Relaxed point defects in HgCu2Al2Te5 (C2221)

Each is one defect in a periodic cell, named by the atoms that it adds and removes. Nearby atoms may have rearranged, and its site needn't be the most stable one. Unless it was free, the lattice is the bulk crystal's, which may come from another functional.

One interstitial H atom (Al16Cu16HHg8Te40, charge +1), loosely relaxed in r2SCAN+rVV10:
81
Lattice="0 0 12.1963 0 12.1667 6.0981 -15.3267 3.0417 0" pbc="T T T"
Te -0.007 1.534 1.527
Te -5.841 1.443 1.553
Te -9.616 4.381 1.629
Al -13.874 3.001 3.049
Cu -4.36 6.055 3.044
Hg -7.569 2.934 3.131
Cu -1.453 3.01 3.059
Al -10.989 6.105 3.138
Te -2.94 1.505 4.521
Te -5.839 4.588 4.538
Te -2.932 7.593 4.528
Te -15.317 7.529 4.574
Te -9.471 7.61 4.638
Te -12.391 10.631 4.625
Te -12.438 4.531 4.654
Cu -10.957 3.012 6.102
Al -4.424 3.014 6.103
Cu -13.884 6.066 6.131
Hg -7.609 6.093 6.104
Al -1.46 6.057 6.092
Cu -10.955 9.099 6.106
Al -4.436 9.09 6.107
Cu -13.88 12.127 6.096
Hg -7.608 12.114 6.068
Al -1.471 12.128 6.098
Te -9.473 4.534 7.531
Te -0.006 1.539 7.642
Te -12.38 7.559 7.589
Te 0 7.621 7.632
Te -9.468 10.604 7.552
Te -12.407 13.626 7.585
Te -5.852 1.468 7.678
Te -2.912 4.519 7.659
Te -5.86 7.563 7.704
Te -2.93 10.595 7.671
Hg -7.798 2.934 9.063
Al -13.852 3.005 9.144
Al -10.881 6.035 9.145
Cu -4.367 6.038 9.13
Hg -7.715 9.132 9.134
Al -10.877 12.134 9.149
Cu -4.37 12.128 9.143
Cu -1.46 3.015 9.163
Al -13.846 9.096 9.152
Cu -1.466 9.085 9.156
Te -5.815 4.411 10.499
Te -2.931 1.496 10.626
Te -2.949 7.579 10.628
Te -5.848 10.628 10.613
Te 0.002 4.494 10.675
Te -12.402 4.556 10.715
Te -12.375 10.627 10.724
Te -0.007 10.561 10.677
Te -9.469 13.7 10.722
Te -9.486 7.603 10.752
Hg -7.168 6.427 11.72
Cu -11.002 2.994 12.178
Al -4.399 3.007 12.214
Cu -13.883 6.052 12.199
Al -1.468 6.061 12.197
Cu -10.947 9.112 12.238
Al -4.397 9.127 12.209
Cu -13.864 12.132 12.193
Hg -7.594 12.155 12.165
Al -1.464 12.151 12.194
H -8.803 5.591 12.948
Te -9.466 10.644 13.643
Te -12.41 7.564 13.674
Te -0.003 7.631 13.723
Te -12.389 13.638 13.672
Te -2.921 4.525 13.776
Te -5.831 7.606 13.816
Te -2.913 10.627 13.779
Al -13.861 9.109 15.25
Hg -7.752 9.136 15.232
Cu -1.456 9.1 15.249
Al -10.896 12.142 15.255
Cu -4.378 12.136 15.25
Te -5.853 10.614 16.698
Te -15.321 13.611 16.771
Te -9.481 13.673 16.852

One interstitial H atom (Al16Cu16HHg8Te40, charge -1), loosely relaxed in r2SCAN+rVV10:
81
Lattice="0 0 12.1963 0 12.1667 6.0981 -15.3267 3.0417 0" pbc="T T T"
Al -1.827 0.373 0.189
H -2.922 1.499 1.007
Te -9.459 4.599 1.406
Te -5.924 1.426 1.648
Te -15.259 4.68 1.56
Al -13.822 3.055 3.026
Hg -7.729 3.101 2.994
Al -10.862 6.097 3.028
Cu -1.376 3.101 3.107
Cu -4.372 6.093 3.051
Te -2.927 1.535 4.476
Te -5.866 4.585 4.497
Te -2.926 7.647 4.503
Te -12.352 4.585 4.606
Te -15.272 7.614 4.621
Te -9.466 7.64 4.626
Te -12.405 10.709 4.628
Cu -13.93 12.245 6.049
Hg -7.629 12.197 6.044
Al -4.435 3.026 6.057
Cu -10.949 3.052 6.131
Cu -13.811 6.093 6.089
Hg -7.621 6.09 6.092
Al -1.472 6.131 6.092
Cu -10.958 9.148 6.081
Al -4.456 9.105 6.1
Te -9.464 10.64 7.538
Te -5.911 1.521 7.616
Te -9.429 4.528 7.587
Te -15.279 4.602 7.577
Te -2.955 4.581 7.618
Te -12.361 7.595 7.585
Te -15.313 10.723 7.62
Te -12.384 13.675 7.55
Te -5.854 7.547 7.705
Te -2.991 10.603 7.688
Cu -1.395 3.112 9.022
Al -10.855 6.079 9.149
Al -13.842 9.138 9.134
Hg -7.714 9.12 9.112
Cu -1.459 9.136 9.147
Al -10.881 12.177 9.125
Al -13.918 3.014 9.207
Hg -7.574 3.176 9.237
Cu -4.424 5.996 9.217
Cu -4.442 12.097 9.208
Te -2.942 1.524 10.301
Te -2.935 7.594 10.601
Te -15.308 13.661 10.648
Te -12.384 4.58 10.697
Te -15.322 7.573 10.656
Te -9.435 7.608 10.74
Te -5.905 10.616 10.669
Te -12.376 10.667 10.712
Te -9.493 13.748 10.697
Te -5.656 4.397 10.796
Hg -7.498 6.011 12.049
Cu -10.939 3.051 12.182
Cu -13.835 6.108 12.169
Al -1.458 6.103 12.207
Cu -10.929 9.126 12.183
Al -4.441 9.074 12.194
Cu -13.859 12.181 12.19
Hg -7.679 12.195 12.155
Al -1.469 12.184 12.164
Al -4.023 2.601 12.433
Te -12.382 7.614 13.672
Te 0.001 7.694 13.739
Te -9.483 10.644 13.663
Te -2.908 10.596 13.706
Te -12.416 13.692 13.698
Te -2.872 4.575 13.808
Te -5.873 7.563 13.779
Cu -4.447 12.098 15.078
Hg -7.703 9.134 15.222
Al -13.834 9.162 15.241
Al -10.885 12.195 15.247
Cu -1.405 9.219 15.309
Te -5.853 10.66 16.692
Te -9.448 13.751 16.784
Te -0.132 10.772 16.913

One interstitial H atom (Al16Cu16HHg8Te40, atomic moments summing to 0.6 μB), loosely relaxed in r2SCAN+rVV10:
81
Lattice="0 0 12.1963 0 12.1667 6.0981 -15.3267 3.0417 0" pbc="T T T"
Te 0.002 1.53 1.525
Te -5.854 1.48 1.559
Te -9.745 4.31 1.668
Cu -1.458 3.011 3.039
Al -13.858 3.008 3.056
Hg -7.639 3 3.076
Al -10.982 6.079 3.137
Cu -4.335 6.054 3.073
Te -2.941 1.518 4.516
Te -5.849 4.581 4.523
Te -2.915 7.605 4.541
Te -15.323 7.538 4.551
Te -9.465 7.614 4.619
Te -12.384 10.634 4.609
Te -12.459 4.549 4.685
Cu -10.957 3.017 6.101
Al -4.444 3.011 6.101
Cu -13.913 6.089 6.13
Hg -7.622 6.085 6.102
Al -1.457 6.052 6.086
Cu -10.942 9.11 6.096
Al -4.444 9.102 6.097
Cu -13.893 12.101 6.082
Hg -7.61 12.126 6.075
Al -1.462 12.121 6.099
Te -9.481 4.537 7.545
Te -0.008 1.549 7.645
Te -2.904 4.511 7.643
Te -12.396 7.579 7.564
Te -0.007 7.612 7.627
Te -9.463 10.611 7.56
Te -12.444 13.593 7.582
Te -5.87 1.475 7.683
Te -5.864 7.576 7.689
Te -2.936 10.603 7.671
Al -13.845 3.018 9.145
Hg -7.753 3.018 9.124
Al -10.883 6.086 9.135
Cu -4.321 6.089 9.085
Cu -1.456 9.098 9.143
Cu -4.381 12.144 9.139
Cu -1.462 3.018 9.169
Al -13.84 9.108 9.153
Hg -7.739 9.089 9.172
Al -10.875 12.143 9.15
Te -5.733 4.463 10.472
Te -2.919 1.486 10.631
Te -2.93 7.603 10.623
Te -5.853 10.633 10.604
Te -12.398 4.571 10.702
Te -15.322 7.543 10.676
Te -9.492 7.583 10.74
Te -12.388 10.647 10.725
Te -0.011 10.578 10.675
Te -9.467 13.689 10.737
Hg -7.287 6.149 12.023
Cu -11.053 2.948 12.148
Al -4.411 3.009 12.183
Cu -13.878 6.054 12.2
Al -1.477 6.063 12.194
Cu -10.955 9.105 12.193
Al -4.39 9.148 12.201
Cu -13.878 12.146 12.196
Hg -7.607 12.15 12.178
Al -1.462 12.171 12.192
H -8.61 5.437 13.005
Te -9.476 10.614 13.641
Te -12.396 7.563 13.671
Te -0.006 7.63 13.716
Te -12.392 13.642 13.674
Te -2.933 4.521 13.764
Te -5.739 7.639 13.825
Te -2.901 10.647 13.77
Al -13.85 9.108 15.231
Hg -7.717 9.097 15.183
Cu -1.454 9.106 15.242
Al -10.876 12.145 15.245
Cu -4.38 12.144 15.245
Te -5.863 10.627 16.693
Te -15.313 13.61 16.764
Te -9.471 13.688 16.838
